Relaxed surfaces of ThRhP (I41md)

Miller indices refer to the conventional cell with roughly a = 4.1 Å, c = 14.3 Å. A slab's termination, or an adsorbate's site, needn't be the most stable one. Unless it was free, the lattice is the bulk crystal's, which may come from another functional.

A (112) slab (6 P, 6 Rh and 6 Th atoms), relaxed in RPBE with the first 10 atoms held:
18
Lattice="5.7644 0 0 0 7.8657 0 0 0 21.8707" pbc="T T F"
P 4.069 1.77 6.699
P 0.255 5.703 6.699
Th 1.394 2.919 7.136
Th 2.929 6.852 7.136
Rh 0.021 0.194 7.358
Rh 4.302 4.127 7.358
P 1.441 0.723 9.242
P 2.882 4.656 9.242
Th 4.323 1.818 9.673
Th 0 5.751 9.673
Rh 1.382 2.978 10.122
Rh 2.941 6.911 10.122
Th 1.308 0.745 12.182
Th 3.016 4.678 12.182
P 0.308 3.678 12.254
P 4.015 7.611 12.254
Rh 4.284 2.133 12.48
Rh 0.04 6.066 12.48

A (112) slab (6 P, 6 Rh and 6 Th atoms), relaxed in RPBE with the first 10 atoms held:
18
Lattice="5.7644 0 0 0 7.8657 0 0 0 21.8707" pbc="T T F"
Rh 4.292 2.13 6.901
Rh 0.031 6.062 6.901
P 0.319 3.674 7.124
P 4.004 7.607 7.124
Th 1.302 0.748 7.183
Th 3.021 4.681 7.183
Rh 1.441 2.976 9.242
Rh 2.882 6.909 9.242
Th 4.323 1.818 9.698
Th 0 5.751 9.698
P 1.317 0.667 10.1
P 3.006 4.6 10.1
Rh 0.012 0.165 12.046
Rh 4.312 4.098 12.046
Th 1.395 2.898 12.215
Th 2.928 6.83 12.215
P 4.05 1.738 12.676
P 0.274 5.671 12.676

A (112) slab with C added as an adsorbate (1 C, 6 P, 6 Rh and 6 Th atoms), relaxed in RPBE with the first 10 atoms held:
19
Lattice="5.7644 0 0 0 7.8657 0 0 0 21.8707" pbc="T T F"
P 4.069 1.77 6.699
P 0.255 5.703 6.699
Th 1.394 2.919 7.136
Th 2.929 6.852 7.136
Rh 0.021 0.194 7.358
Rh 4.302 4.127 7.358
P 1.441 0.723 9.242
P 2.882 4.656 9.242
Th 4.323 1.818 9.673
Th 0 5.751 9.673
Rh 2.985 6.93 10.025
Rh 1.45 2.97 10.177
P 4.211 7.606 12.09
Th 1.329 0.514 12.223
Th 3.039 4.877 12.233
Rh 4.212 2.16 12.438
P 0.429 3.415 12.376
C 2.098 2.697 12.47
Rh 0.088 5.769 12.521
